Relaxed structures: BaIn2Ir4Sn4

Films of BaIn2Ir4Sn4 were cut with (001) or (100) faces. Each has the bulk's composition, and bare surfaces. Indices refer to the conventional cell of the ordered crystal (I-42m). The in-plane lattice was held at the bulk's, and all atoms relaxed.

BaIn2Ir4Sn4 (I-42m), relaxed in r2SCAN+D3(BJ):
{"group": "I-42m", "cell": {"a": 7.095, "c": 9.592}, "sites": [["Ba", "2a", 0, 0, 0], ["In", "4c", 0, 0.5, 0], ["Ir", "8i", 0.1638, 0.1638, 0.5873], ["Sn", "8i", 0.1824, 0.1824, 0.3018]]}

The (001) surface of BaIn2Ir4Sn4 (I-42m), 9.6 Å film, relaxed in r2SCAN:
22
Lattice="7.1304 0 0 0 7.1304 0 0 0 21.6309" pbc="T T F"
Sn 1.049 1.049 6.459
Sn 6.081 6.081 6.459
Ba 3.565 3.565 7.589
Ir 5.813 1.318 7.806
Ir 1.318 5.813 7.806
In 3.565 0 8.363
In 0 3.565 8.363
Ir 1.131 1.131 9.244
Ir 5.999 5.999 9.244
Sn 5.861 1.269 10.443
Sn 1.269 5.861 10.443
Sn 2.296 2.296 11.188
Sn 4.834 4.834 11.188
Ir 4.696 2.434 12.387
Ir 2.434 4.696 12.387
In 3.565 0 13.268
In 0 3.565 13.268
Ir 2.247 2.247 13.825
Ir 4.883 4.883 13.825
Ba 0 0 14.042
Sn 4.614 2.516 15.172
Sn 2.516 4.614 15.172

The (001) surface of BaIn2Ir4Sn4 (I-42m), 9.6 Å film, relaxed in PBEsol:
22
Lattice="7.0743 0 0 0 7.0743 0 0 0 21.6309" pbc="T T F"
Sn 1.051 1.051 6.463
Sn 6.024 6.024 6.463
Ba 3.537 3.537 7.667
Ir 5.755 1.319 7.802
Ir 1.319 5.755 7.802
In 3.537 0 8.37
In 0 3.537 8.37
Ir 1.1 1.1 9.235
Ir 5.974 5.974 9.235
Sn 5.793 1.282 10.447
Sn 1.282 5.793 10.447
Sn 2.255 2.255 11.184
Sn 4.819 4.819 11.184
Ir 4.637 2.437 12.396
Ir 2.437 4.637 12.396
In 3.537 0 13.261
In 0 3.537 13.261
Ir 2.218 2.218 13.829
Ir 4.856 4.856 13.829
Ba 0 0 13.964
Sn 4.588 2.487 15.168
Sn 2.487 4.588 15.168

The (001) surface of BaIn2Ir4Sn4 (I-42m), 9.6 Å film, relaxed in r2SCAN+D3(BJ):
22
Lattice="7.0976 0 0 0 7.0976 0 0 0 21.6309" pbc="T T F"
Sn 1.048 1.048 6.456
Sn 6.049 6.049 6.456
Ba 3.549 3.549 7.6
Ir 5.783 1.315 7.806
Ir 1.315 5.783 7.806
In 3.549 0 8.381
In 0 3.549 8.381
Ir 1.125 1.125 9.245
Ir 5.973 5.973 9.245
Sn 5.831 1.267 10.444
Sn 1.267 5.831 10.444
Sn 2.282 2.282 11.187
Sn 4.816 4.816 11.187
Ir 4.674 2.424 12.386
Ir 2.424 4.674 12.386
In 3.549 0 13.25
In 0 3.549 13.25
Ir 2.234 2.234 13.825
Ir 4.864 4.864 13.825
Ba 0 0 14.031
Sn 4.597 2.501 15.175
Sn 2.501 4.597 15.175

The (100) surface of BaIn2Ir4Sn4 (I-42m), 10.6 Å film, relaxed in r2SCAN:
33
Lattice="7.1304 0 0 0 9.6222 0 0 0 22.6672" pbc="T T F"
Sn 4.858 1.676 6.353
Sn 2.272 7.947 6.353
Ir 2.397 0.912 6.793
Ir 4.734 8.71 6.793
Ba 3.565 4.811 7.444
In 0 0 7.628
In 0 4.811 7.738
Ir 4.782 0.81 8.953
Ir 2.348 8.812 8.953
Sn 2.321 1.922 9.169
Sn 4.809 7.7 9.169
Sn 5.833 2.93 9.986
Sn 1.297 6.692 9.986
Ir 1.183 3.974 10.189
Ir 5.947 5.648 10.189
Ba 0 0 11.334
In 3.565 0 11.334
In 3.565 4.811 11.334
Ir 5.947 3.974 12.478
Ir 1.183 5.648 12.478
Sn 1.297 2.93 12.682
Sn 5.833 6.692 12.682
Sn 4.809 1.922 13.498
Sn 2.321 7.7 13.498
Ir 2.348 0.81 13.714
Ir 4.782 8.812 13.714
In 0 4.811 14.929
In 0 0 15.039
Ba 3.565 4.811 15.223
Ir 4.734 0.912 15.874
Ir 2.397 8.71 15.874
Sn 2.272 1.676 16.314
Sn 4.858 7.947 16.314

The (100) surface of BaIn2Ir4Sn4 (I-42m), 10.6 Å film, relaxed in PBEsol:
33
Lattice="7.0743 0 0 0 9.6064 0 0 0 22.6672" pbc="T T F"
Sn 4.849 1.766 6.407
Sn 2.225 7.841 6.407
Ir 2.419 0.857 6.822
Ir 4.655 8.749 6.822
In 0 0 7.604
Ba 3.537 4.803 7.573
In 0 4.803 7.728
Ir 4.716 0.81 8.968
Ir 2.359 8.797 8.968
Sn 2.264 1.929 9.159
Sn 4.81 7.677 9.159
Sn 5.774 2.91 10.002
Sn 1.3 6.697 10.002
Ir 1.165 3.989 10.19
Ir 5.909 5.617 10.19
Ba 0 0 11.334
In 3.537 0 11.334
In 3.537 4.803 11.334
Ir 5.909 3.989 12.478
Ir 1.165 5.617 12.478
Sn 1.3 2.91 12.665
Sn 5.774 6.697 12.665
Sn 4.81 1.929 13.508
Sn 2.264 7.677 13.508
Ir 2.359 0.81 13.699
Ir 4.716 8.797 13.699
In 0 4.803 14.94
In 0 0 15.063
Ba 3.537 4.803 15.094
Ir 4.655 0.857 15.845
Ir 2.419 8.749 15.845
Sn 2.225 1.766 16.26
Sn 4.849 7.841 16.26

The (100) surface of BaIn2Ir4Sn4 (I-42m), 10.6 Å film, relaxed in r2SCAN+D3(BJ):
33
Lattice="7.0976 0 0 0 9.5887 0 0 0 22.6672" pbc="T T F"
Sn 4.853 1.678 6.361
Sn 2.245 7.911 6.361
Ir 2.39 0.914 6.798
Ir 4.708 8.675 6.798
Ba 3.549 4.794 7.458
In 0 0 7.645
In 0 4.794 7.738
Ir 4.757 0.805 8.959
Ir 2.341 8.783 8.959
Sn 2.305 1.918 9.171
Sn 4.792 7.67 9.171
Sn 5.801 2.918 9.989
Sn 1.296 6.671 9.989
Ir 1.176 3.962 10.191
Ir 5.921 5.627 10.191
Ba 0 0 11.334
In 3.549 0 11.334
In 3.549 4.794 11.334
Ir 5.921 3.962 12.476
Ir 1.176 5.627 12.476
Sn 1.296 2.918 12.678
Sn 5.801 6.671 12.678
Sn 4.792 1.918 13.496
Sn 2.305 7.67 13.496
Ir 2.341 0.805 13.708
Ir 4.757 8.783 13.708
In 0 4.794 14.929
In 0 0 15.022
Ba 3.549 4.794 15.209
Ir 4.708 0.914 15.869
Ir 2.39 8.675 15.869
Sn 2.245 1.678 16.306
Sn 4.853 7.911 16.306
